Relaxed structures from a DFT study of Te on As's site at the As core of the 30° Shockley partial in GaAs (F-43m)

They can include metastable forms and reference structures, such as a clean host or a free molecule. Learned potentials proposed many of the starting structures, and made any amorphous part.

The defect in the dipole's cell (As287Ga288Te), relaxed in r2SCAN:
576
Lattice="21.4436 -19.6645 0.9696 20.3312 19.6645 -0.8532 0 0 16.0337" pbc="T T T"
As 12.496 9.405 -0.363
Ga 28.733 10.253 -0.283
As 17.196 6.131 -0.187
As 24.158 6.13 -0.154
Ga 19.516 6.941 -0.154
Ga 26.464 6.95 -0.205
As 19.493 9.397 -0.166
As 26.435 9.404 -0.208
Ga 14.83 10.213 -0.236
Ga 21.81 10.212 -0.159
As 14.856 12.674 -0.207
Ga 17.258 3.676 -0.119
Ga 24.223 3.676 -0.1
As 21.817 12.669 -0.123
Ga 17.187 13.485 -0.134
Ga 24.131 13.49 -0.147
As 24.169 15.946 -0.073
As 17.251 15.942 -0.045
Ga 19.581 16.775 -0.018
Ga 15.108 0.409 0.07
Ga 26.865 -2.858 0.235
As 12.814 -0.428 0.162
Ga 12.949 -2.882 0.275
As 31.644 -3.588 0.393
Ga 10.693 -6.147 0.489
Ga 31.626 -6.07 0.493
As 10.663 -3.693 0.525
As 8.391 -6.972 0.604
Ga 6.154 -2.905 0.734
Ga 33.998 -2.811 0.861
As 6.302 -0.442 0.905
Ga 4.02 0.423 0.967
As 41.202 -0.425 1.11
Ga 38.92 0.413 1.169
As 4.234 2.88 1.204
As 34.16 -0.369 1.286
Ga 6.584 3.698 1.279
As 6.641 6.155 1.367
Ga 34.49 3.747 1.508
As 34.532 6.187 1.539
Ga 8.99 6.929 1.55
Ga 11.331 10.253 1.614
As 11.395 2.792 1.684
As 32.191 2.995 1.677
As 13.682 6.116 1.72
Ga 29.912 7.006 1.672
As 29.894 9.445 1.695
Ga 13.721 3.651 1.798
Ga 27.683 3.683 1.85
As 27.626 6.14 1.79
Ga 16.01 6.937 1.802
As 16 9.397 1.781
As 22.966 9.394 1.842
Ga 18.325 10.211 1.834
Ga 25.276 10.212 1.807
As 25.272 12.663 1.844
As 18.437 2.857 1.905
As 25.387 2.858 1.908
Ga 20.748 3.672 1.916
As 20.683 6.125 1.858
Ga 22.995 6.94 1.851
As 18.343 12.669 1.872
Ga 20.664 13.489 1.89
As 23.227 -0.419 2.043
As 30.045 -0.41 1.952
Ga 18.578 0.406 2.043
Ga 25.526 0.404 2.006
As 20.718 15.947 1.976
Ga 23.038 16.782 1.958
As 16.285 -0.418 2.079
Ga 11.54 0.358 2.132
As 18.728 -16.788 2.213
Ga 21.041 -15.957 2.179
As 21.05 -3.685 2.186
Ga 16.398 -2.87 2.202
Ga 23.361 -2.871 2.189
As 21.11 -13.502 2.255
Ga 16.502 -12.668 2.313
Ga 23.431 -12.682 2.265
As 16.509 -10.219 2.335
As 23.455 -10.226 2.29
Ga 18.817 -9.405 2.291
Ga 25.78 -9.415 2.333
As 18.796 -6.953 2.271
As 25.773 -6.957 2.305
Ga 14.157 -6.144 2.34
Ga 21.107 -6.138 2.255
As 14.102 -3.694 2.286
As 28.056 -3.68 2.282
Ga 30.375 -2.823 2.319
Ga 11.875 -9.417 2.447
Ga 28.098 -6.137 2.376
Ga 32.168 0.655 2.38
As 30.453 -10.258 2.479
As 11.857 -6.972 2.466
As 32.795 -6.935 2.533
Ga 7.245 -6.18 2.637
Ga 9.529 -2.855 2.589
As 7.258 -3.742 2.713
Ga 35.135 -6.152 2.755
As 35.19 -3.693 2.844
Ga 37.544 -2.893 2.936
Ga 7.49 0.413 2.921
As 2.854 -0.415 2.959
Ga 0.563 0.42 3.022
As 37.782 -0.439 3.154
As 9.629 -0.55 3.278
Ga 35.5 0.363 3.254
As 7.751 2.856 3.286
As 35.617 2.851 3.463
Ga 10.136 3.586 3.603
As 10.158 6.074 3.59
Ga 33.381 6.999 3.556
As 12.495 9.403 3.646
Ga 31.087 3.851 3.69
As 31.053 6.266 3.68
Ga 12.487 6.925 3.696
Ga 28.738 10.225 3.724
As 14.935 2.836 3.837
As 28.845 2.863 3.841
As 17.192 6.125 3.82
Ga 26.467 6.949 3.801
As 19.49 9.394 3.841
As 26.434 9.399 3.799
Ga 14.825 10.216 3.773
Ga 21.807 10.211 3.849
As 14.848 12.681 3.803
As 21.921 2.853 3.929
Ga 17.249 3.67 3.887
Ga 24.223 3.671 3.907
As 24.161 6.125 3.852
Ga 19.512 6.938 3.854
As 21.815 12.667 3.885
Ga 17.179 13.487 3.878
Ga 24.128 13.49 3.862
As 24.167 15.947 3.943
As 19.767 -0.416 4.049
Ga 22.062 0.401 4.034
Ga 28.918 0.381 3.977
As 17.236 15.945 3.974
Ga 19.565 16.777 3.992
As 12.847 -0.438 4.146
As 26.635 -0.422 4.053
Ga 15.128 0.386 4.084
As 22.185 -16.783 4.175
Ga 17.577 -15.964 4.232
Ga 24.518 -15.956 4.186
As 17.578 -3.689 4.204
As 24.538 -3.692 4.216
Ga 19.879 -2.869 4.176
As 17.644 -13.506 4.301
As 24.589 -13.499 4.268
Ga 19.954 -12.684 4.265
Ga 26.922 -12.684 4.335
As 19.972 -10.227 4.291
Ga 15.352 -9.408 4.347
Ga 22.289 -9.411 4.29
As 15.33 -6.961 4.33
As 22.273 -6.956 4.268
Ga 17.633 -6.14 4.273
Ga 24.593 -6.146 4.293
Ga 12.948 -2.885 4.306
Ga 26.855 -2.867 4.251
As 13.048 -10.23 4.425
As 26.953 -10.222 4.352
As 29.301 -6.935 4.407
As 31.659 -3.586 4.398
Ga 29.289 -9.41 4.458
Ga 10.715 -6.204 4.514
Ga 31.631 -6.069 4.499
As 10.684 -3.776 4.533
As 8.4 -7 4.614
Ga 6.144 -2.875 4.743
Ga 34.037 -2.848 4.854
As 6.264 -0.41 4.89
Ga 32.25 0.651 4.863
Ga 3.995 0.427 4.991
As 41.16 -0.421 5.123
Ga 38.869 0.414 5.202
As 4.226 2.883 5.219
As 34.37 -0.434 5.281
Ga 6.581 3.691 5.282
As 6.639 6.149 5.38
Ga 34.51 3.751 5.481
As 34.539 6.189 5.537
As 32.227 2.974 5.64
Ga 8.985 6.928 5.556
Ga 11.328 10.252 5.622
As 11.376 2.765 5.683
As 13.675 6.1 5.725
Ga 29.907 7.005 5.714
As 29.896 9.439 5.718
Ga 13.712 3.63 5.798
Ga 27.675 3.684 5.828
As 27.62 6.138 5.799
Ga 16.005 6.928 5.808
As 15.996 9.389 5.786
As 22.963 9.389 5.848
Ga 18.322 10.203 5.841
Ga 25.273 10.202 5.814
As 30.242 -0.353 5.949
As 18.445 2.855 5.908
As 25.38 2.856 5.917
Ga 20.753 3.671 5.922
As 20.685 6.124 5.864
Ga 22.996 6.937 5.856
As 18.339 12.661 5.877
As 25.262 12.651 5.851
Ga 20.658 13.484 5.897
Ga 18.622 0.406 6.044
Ga 25.491 0.402 6.041
As 20.706 15.941 5.98
Ga 23.02 16.779 5.961
As 16.346 -0.427 6.067
As 23.204 -0.423 6.064
As 18.715 -16.787 6.225
Ga 21.032 -15.956 6.189
As 21.047 -3.687 6.195
Ga 16.425 -2.879 6.208
Ga 23.358 -2.873 6.199
Ga 11.618 0.334 6.153
As 21.105 -13.5 6.264
Ga 16.507 -12.667 6.317
Ga 23.427 -12.678 6.273
As 16.51 -10.219 6.342
As 23.455 -10.221 6.299
Ga 18.818 -9.405 6.299
Ga 25.782 -9.407 6.345
As 18.796 -6.954 6.279
As 25.779 -6.947 6.315
Ga 14.176 -6.169 6.347
Ga 21.106 -6.14 6.264
As 14.138 -3.721 6.281
As 28.078 -3.66 6.288
Ga 30.403 -2.786 6.318
Ga 28.108 -6.123 6.383
As 30.451 -10.259 6.489
Ga 11.893 -9.473 6.454
As 11.895 -7.047 6.461
As 32.79 -6.935 6.544
Ga 7.235 -6.203 6.634
Ga 9.55 -3.026 6.598
As 7.234 -3.765 6.715
Ga 35.129 -6.151 6.774
As 35.172 -3.691 6.878
Ga 37.521 -2.88 6.954
As 2.809 -0.418 6.956
Ga 0.539 0.425 7.017
Ga 7.338 0.412 6.953
As 9.522 -0.631 7.214
As 37.696 -0.418 7.198
Ga 35.402 0.445 7.337
As 7.754 2.838 7.293
As 35.595 2.903 7.484
Ga 10.151 3.581 7.61
As 10.156 6.068 7.596
Ga 33.384 6.968 7.57
Ga 31.087 3.725 7.678
As 31.074 6.175 7.68
Ga 12.488 6.923 7.699
As 12.494 9.4 7.651
Ga 28.729 10.23 7.733
As 14.95 2.843 7.836
As 28.815 2.883 7.841
As 17.197 6.128 7.826
Ga 26.462 6.94 7.811
As 19.489 9.394 7.849
As 26.432 9.391 7.807
Ga 14.827 10.209 7.779
As 14.851 12.671 7.809
Ga 29 0.438 7.914
As 21.922 2.853 7.94
Ga 17.262 3.674 7.889
Ga 24.225 3.673 7.916
As 24.156 6.125 7.862
Ga 19.516 6.939 7.861
Ga 21.806 10.208 7.857
As 21.808 12.663 7.894
Ga 17.181 13.482 7.882
Ga 24.119 13.482 7.867
As 24.142 15.936 7.945
As 26.7 -0.41 8.033
Ga 15.206 0.4 8.05
As 17.239 15.939 7.971
Ga 19.565 16.774 7.998
As 12.957 -0.464 8.098
As 19.767 -0.418 8.07
Ga 22.055 0.401 8.056
As 22.18 -16.78 8.183
Ga 17.574 -15.957 8.247
Ga 24.511 -15.948 8.193
As 17.585 -3.695 8.219
As 24.544 -3.683 8.224
Ga 19.884 -2.871 8.19
As 17.639 -13.499 8.313
As 24.585 -13.494 8.278
Ga 19.951 -12.68 8.276
Ga 26.922 -12.691 8.346
As 19.971 -10.224 8.302
Ga 22.288 -9.407 8.299
As 15.335 -6.973 8.346
As 22.275 -6.951 8.278
Ga 17.637 -6.147 8.286
Ga 24.596 -6.139 8.302
Ga 12.992 -2.919 8.29
Ga 26.864 -2.859 8.252
As 13.051 -10.259 8.446
As 26.952 -10.227 8.363
Ga 15.351 -9.422 8.36
As 29.297 -6.936 8.417
As 31.644 -3.587 8.411
Ga 29.287 -9.411 8.466
Ga 10.74 -6.309 8.484
Ga 31.625 -6.069 8.51
As 10.762 -3.902 8.489
As 8.397 -7.001 8.616
Ga 6.112 -2.896 8.741
Ga 33.998 -2.809 8.877
As 6.138 -0.426 8.902
Ga 3.897 0.442 8.994
As 41.172 -0.425 9.123
Ga 38.898 0.415 9.184
As 4.217 2.885 9.227
As 34.164 -0.367 9.303
Ga 6.59 3.67 9.293
As 6.64 6.134 9.39
Ga 34.49 3.746 9.531
As 34.531 6.186 9.567
Ga 8.987 6.921 9.565
Ga 11.329 10.25 9.628
As 11.434 2.799 9.681
As 32.191 2.994 9.696
As 13.692 6.124 9.73
Ga 29.911 6.994 9.69
As 29.898 9.431 9.71
As 9.572 -0.632 9.784
Ga 13.751 3.665 9.802
As 27.624 6.134 9.808
Ga 16.018 6.942 9.815
As 16.001 9.399 9.796
Ga 25.276 10.207 9.82
As 18.445 2.858 9.916
As 25.385 2.856 9.927
Ga 20.753 3.674 9.93
Ga 27.682 3.679 9.868
As 20.686 6.127 9.873
Ga 22.997 6.94 9.866
As 22.966 9.393 9.857
Ga 18.325 10.211 9.851
As 18.337 12.668 9.888
As 25.27 12.658 9.853
Ga 20.656 13.486 9.907
As 30.045 -0.409 9.971
Ga 11.771 0.378 10.044
Ga 25.525 0.403 10.028
As 20.699 15.942 9.992
Ga 23.012 16.776 9.97
As 16.337 -0.424 10.079
As 23.225 -0.418 10.07
Ga 18.616 0.408 10.061
As 18.718 -16.787 10.23
Ga 21.03 -15.952 10.196
As 21.051 -3.685 10.209
Ga 16.429 -2.877 10.219
Ga 23.362 -2.87 10.209
As 21.104 -13.498 10.272
Ga 16.502 -12.67 10.334
Ga 23.424 -12.677 10.282
As 23.451 -10.222 10.308
Ga 18.816 -9.405 10.312
As 18.796 -6.953 10.295
As 25.771 -6.954 10.324
Ga 21.108 -6.138 10.276
As 14.141 -3.718 10.297
As 28.055 -3.679 10.3
Ga 30.374 -2.822 10.337
As 16.508 -10.221 10.359
Ga 25.777 -9.411 10.353
Ga 14.176 -6.169 10.356
Ga 28.097 -6.136 10.394
Ga 9.574 -3.019 10.427
Ga 32.17 0.654 10.399
As 30.451 -10.264 10.496
Ga 11.895 -9.477 10.471
As 11.896 -7.05 10.479
As 32.793 -6.937 10.549
Ga 7.243 -6.188 10.639
As 7.255 -3.743 10.701
Ga 35.133 -6.153 10.772
Ga 7.477 0.387 10.819
As 35.187 -3.694 10.862
Ga 37.541 -2.893 10.956
As 2.771 -0.422 10.974
Ga 0.504 0.425 11.044
As 37.78 -0.44 11.178
Ga 35.5 0.362 11.277
As 7.807 2.812 11.29
As 35.615 2.85 11.486
Ga 10.188 3.581 11.612
As 10.169 6.069 11.602
Ga 33.381 7 11.591
Ga 31.087 3.851 11.71
As 31.053 6.266 11.701
Ga 12.497 6.931 11.706
As 12.497 9.406 11.66
Ga 28.739 10.224 11.735
As 14.95 2.855 11.848
As 17.2 6.131 11.836
Ga 26.467 6.949 11.817
As 26.434 9.399 11.814
Ga 14.829 10.219 11.788
As 14.848 12.683 11.82
As 21.919 2.855 11.948
As 28.845 2.863 11.861
Ga 17.265 3.677 11.9
Ga 24.221 3.671 11.925
As 24.161 6.126 11.87
Ga 19.518 6.942 11.87
As 19.494 9.397 11.857
Ga 21.81 10.212 11.865
As 21.815 12.668 11.899
Ga 17.18 13.488 11.897
Ga 24.128 13.488 11.87
As 24.165 15.945 11.944
Ga 15.163 0.406 12.046
Ga 28.918 0.382 11.996
As 17.235 15.945 11.993
Ga 19.563 16.777 12.014
As 12.889 -0.442 12.093
As 19.758 -0.414 12.086
As 26.635 -0.421 12.073
Ga 22.056 0.403 12.062
As 22.173 -16.78 12.191
Ga 24.506 -15.947 12.201
As 17.579 -3.685 12.236
As 24.537 -3.69 12.236
Ga 19.88 -2.866 12.201
Ga 17.574 -15.964 12.253
As 17.642 -13.506 12.322
As 24.583 -13.493 12.286
Ga 19.952 -12.683 12.286
As 19.971 -10.227 12.313
Ga 22.287 -9.41 12.31
As 22.273 -6.955 12.289
Ga 17.633 -6.138 12.299
Ga 24.592 -6.143 12.312
Ga 12.974 -2.901 12.29
Ga 26.854 -2.866 12.27
Ga 26.921 -12.69 12.35
As 26.953 -10.226 12.368
Ga 15.351 -9.407 12.373
As 15.329 -6.959 12.363
As 29.301 -6.937 12.423
As 10.707 -3.792 12.446
As 31.659 -3.587 12.416
As 13.048 -10.227 12.474
Ga 29.289 -9.412 12.474
Ga 10.722 -6.228 12.467
Ga 31.63 -6.071 12.516
As 8.401 -6.999 12.617
Ga 6.139 -2.876 12.738
As 6.237 -0.402 12.841
Ga 34.036 -2.85 12.873
Ga 32.252 0.65 12.883
Ga 3.962 0.43 12.952
As 41.154 -0.423 13.163
Ga 38.865 0.412 13.233
As 4.229 2.879 13.222
As 34.371 -0.436 13.302
Ga 6.597 3.664 13.279
As 6.646 6.131 13.384
Ga 34.51 3.752 13.505
As 34.539 6.191 13.567
Ga 8.99 6.921 13.569
Ga 11.33 10.25 13.639
As 11.443 2.834 13.709
As 32.228 2.975 13.659
As 13.698 6.141 13.741
Ga 29.907 7.016 13.732
As 29.893 9.454 13.737
Te 9.483 -0.556 13.827
Ga 13.761 3.687 13.818
Ga 27.675 3.689 13.846
As 27.622 6.145 13.817
Ga 16.025 6.949 13.825
As 16.006 9.406 13.803
Ga 25.274 10.204 13.83
As 18.439 2.859 13.929
As 25.38 2.859 13.935
Ga 20.75 3.671 13.942
As 20.684 6.125 13.882
Ga 22.996 6.938 13.873
As 22.964 9.391 13.865
Ga 18.332 10.214 13.859
As 18.348 12.67 13.894
As 25.262 12.654 13.862
Ga 20.668 13.49 13.914
As 30.243 -0.353 13.967
As 20.722 15.946 13.996
Ga 23.041 16.783 13.975
As 16.275 -0.411 14.101
As 23.201 -0.421 14.087
Ga 11.853 0.442 14.112
Ga 18.576 0.407 14.071
Ga 25.489 0.404 14.061
As 18.714 -16.789 14.244
Ga 21.03 -15.956 14.209
As 21.046 -3.686 14.219
Ga 16.407 -2.864 14.229
Ga 23.356 -2.872 14.219
As 21.105 -13.5 14.283
Ga 16.507 -12.665 14.339
Ga 23.426 -12.678 14.293
As 23.455 -10.221 14.317
Ga 18.817 -9.404 14.32
As 18.795 -6.952 14.303
As 25.781 -6.948 14.33
Ga 21.105 -6.138 14.285
As 14.113 -3.695 14.308
As 28.079 -3.661 14.305
Ga 30.403 -2.786 14.336
As 16.509 -10.216 14.367
Ga 25.782 -9.407 14.359
Ga 14.158 -6.148 14.368
Ga 28.109 -6.123 14.4
As 30.453 -10.264 14.503
Ga 11.875 -9.412 14.486
As 11.854 -6.965 14.497
Ga 9.553 -3.085 14.5
As 32.791 -6.937 14.561
Ga 7.235 -6.205 14.642
As 7.232 -3.764 14.708
Ga 35.13 -6.152 14.792
As 35.174 -3.692 14.897
Ga 7.327 0.467 14.935
Ga 37.523 -2.881 14.975
As 2.864 -0.416 14.974
Ga 0.578 0.42 15.041
As 37.698 -0.421 15.226
As 7.773 2.865 15.313
Ga 35.405 0.441 15.359
As 35.599 2.899 15.502
Ga 10.177 3.589 15.645
As 10.16 6.075 15.612
Ga 33.376 6.993 15.587
Ga 31.087 3.732 15.695
As 31.073 6.184 15.698
Ga 12.492 6.929 15.721
Ga 29.002 0.441 15.929
As 14.94 2.857 15.866
As 28.816 2.886 15.858
As 26.703 -0.409 16.048
As 21.919 2.855 15.959
As 19.742 -0.416 16.088
Ga 22.038 0.402 16.073
As 22.191 -16.783 16.196
Ga 24.522 -15.954 16.206
As 17.567 -3.685 16.239
As 24.546 -3.684 16.24
Ga 19.87 -2.868 16.208
Ga 17.577 -15.958 16.266
As 17.643 -13.501 16.331
As 24.591 -13.499 16.292
Ga 19.954 -12.681 16.295
As 19.975 -10.225 16.319
Ga 22.291 -9.408 16.317
As 22.278 -6.953 16.294
Ga 17.625 -6.138 16.303
Ga 24.598 -6.14 16.318
Ga 26.926 -12.693 16.351
As 26.955 -10.228 16.372
Ga 15.344 -9.407 16.377
As 15.319 -6.957 16.365
As 29.298 -6.938 16.432
As 13.038 -10.225 16.466
Ga 29.289 -9.413 16.48
